Relaxed structures from a DFT study of the reaction H* + H* → H2(g) (recombinative desorption) at the two atoms of one dimer (Si-H and Sn-H) on H-covered Si(001)-2×1

They can include metastable forms and reference structures, such as a clean host or a free molecule. Learned potentials proposed many of the starting structures, and made any amorphous part.

A slab (H48Si111Sn), relaxed in r2SCAN+rVV10 with the first 64 atoms held:
160
Lattice="15.3748 0 0 0 15.3748 0 0 0 25" pbc="T T F"
H 1.922 0.789 6
H 5.766 0.789 6
H 9.609 0.789 6
H 13.453 0.789 6
H 1.922 3.055 6
H 5.766 3.055 6
H 9.609 3.055 6
H 13.453 3.055 6
H 1.922 4.633 6
H 5.766 4.633 6
H 9.609 4.633 6
H 13.453 4.633 6
H 1.922 6.899 6
H 5.766 6.899 6
H 9.609 6.899 6
H 13.453 6.899 6
H 1.922 8.476 6
H 5.766 8.476 6
H 9.609 8.476 6
H 13.453 8.476 6
H 1.922 10.742 6
H 5.766 10.742 6
H 9.609 10.742 6
H 13.453 10.742 6
H 1.922 12.32 6
H 5.766 12.32 6
H 9.609 12.32 6
H 13.453 12.32 6
H 1.922 14.586 6
H 5.766 14.586 6
H 9.609 14.586 6
H 13.453 14.586 6
Si 1.922 1.922 6.968
Si 5.766 1.922 6.968
Si 9.609 1.922 6.968
Si 13.453 1.922 6.968
Si 1.922 5.766 6.968
Si 5.766 5.766 6.968
Si 9.609 5.766 6.968
Si 13.453 5.766 6.968
Si 1.922 9.609 6.968
Si 5.766 9.609 6.968
Si 9.609 9.609 6.968
Si 13.453 9.609 6.968
Si 1.922 13.453 6.968
Si 5.766 13.453 6.968
Si 9.609 13.453 6.968
Si 13.453 13.453 6.968
Si 0 1.922 8.327
Si 3.844 1.922 8.327
Si 7.687 1.922 8.327
Si 11.531 1.922 8.327
Si 0 5.766 8.327
Si 3.844 5.766 8.327
Si 7.687 5.766 8.327
Si 11.531 5.766 8.327
Si 0 9.609 8.327
Si 3.844 9.609 8.327
Si 7.687 9.609 8.327
Si 11.531 9.609 8.327
Si 0 13.453 8.327
Si 3.844 13.453 8.327
Si 7.687 13.453 8.327
Si 11.531 13.453 8.327
Si 3.875 0 9.683
Si 7.651 0 9.68
Si 11.564 0 9.682
Si 15.343 0 9.682
Si 3.875 3.842 9.681
Si 7.656 3.844 9.684
Si 11.559 3.845 9.687
Si 15.345 3.842 9.68
Si 3.879 7.687 9.684
Si 7.662 7.687 9.691
Si 11.564 7.687 9.687
Si 15.34 7.687 9.687
Si 3.875 11.532 9.681
Si 7.656 11.531 9.684
Si 11.559 11.53 9.687
Si 15.345 11.533 9.68
Si 9.605 0 10.949
Si 1.922 0 10.958
Si 1.922 3.843 10.957
Si 9.605 3.853 10.969
Si 1.923 7.687 10.957
Si 9.617 7.687 10.976
Si 1.922 11.532 10.957
Si 9.605 11.522 10.969
Si 5.764 0 11.123
Si 13.456 0 11.121
Si 5.762 3.839 11.119
Si 13.457 3.837 11.117
Si 5.768 7.687 11.128
Si 13.45 7.687 11.133
Si 5.762 11.535 11.119
Si 13.458 11.538 11.117
Si 1.921 1.922 12.273
Si 9.605 1.919 12.268
Si 1.925 5.765 12.272
Si 9.614 5.771 12.303
Si 1.925 9.61 12.272
Si 9.614 9.603 12.303
Si 1.921 13.453 12.274
Si 9.605 13.456 12.268
Si 5.763 1.921 12.524
Si 13.455 1.918 12.524
Si 5.763 5.756 12.52
Si 13.466 5.751 12.52
Si 5.763 9.619 12.52
Si 13.466 9.624 12.52
Si 5.763 13.454 12.524
Si 13.455 13.456 12.524
Si 0.109 1.921 13.767
Si 3.734 1.921 13.766
Si 7.793 1.919 13.763
Si 11.419 1.895 13.756
Si 11.451 5.677 13.766
Si 0.115 5.762 13.766
Si 3.736 5.763 13.765
Si 7.78 5.76 13.777
Si 0.115 9.612 13.766
Si 3.736 9.612 13.765
Si 7.779 9.614 13.777
Si 11.451 9.698 13.766
Si 0.109 13.453 13.767
Si 3.734 13.453 13.766
Si 7.793 13.456 13.762
Si 11.42 13.479 13.756
Si 0.718 0 14.987
Si 3.126 0 14.986
Si 8.4 0 14.985
Si 10.807 0 14.985
Si 0.72 3.842 14.987
Si 3.128 3.843 14.987
Si 8.404 3.834 14.989
Si 10.813 3.788 14.985
Si 0.719 7.687 14.983
Si 3.129 7.687 14.982
Si 8.216 7.687 15.048
Si 0.72 11.533 14.988
Si 3.128 11.532 14.987
Si 8.404 11.541 14.988
Si 10.813 11.586 14.986
Sn 10.835 7.687 15.237
H 0.183 0 16.381
H 3.662 0.001 16.38
H 7.863 -0.001 16.378
H 11.351 0 16.376
H 0.183 3.844 16.381
H 3.665 3.843 16.38
H 7.873 3.823 16.385
H 11.353 3.797 16.378
H 0.185 7.687 16.377
H 3.662 7.688 16.377
H 7.53 7.687 16.374
H 0.183 11.53 16.381
H 3.666 11.532 16.38
H 7.872 11.552 16.384
H 11.352 11.579 16.378
H 11.468 7.687 16.832
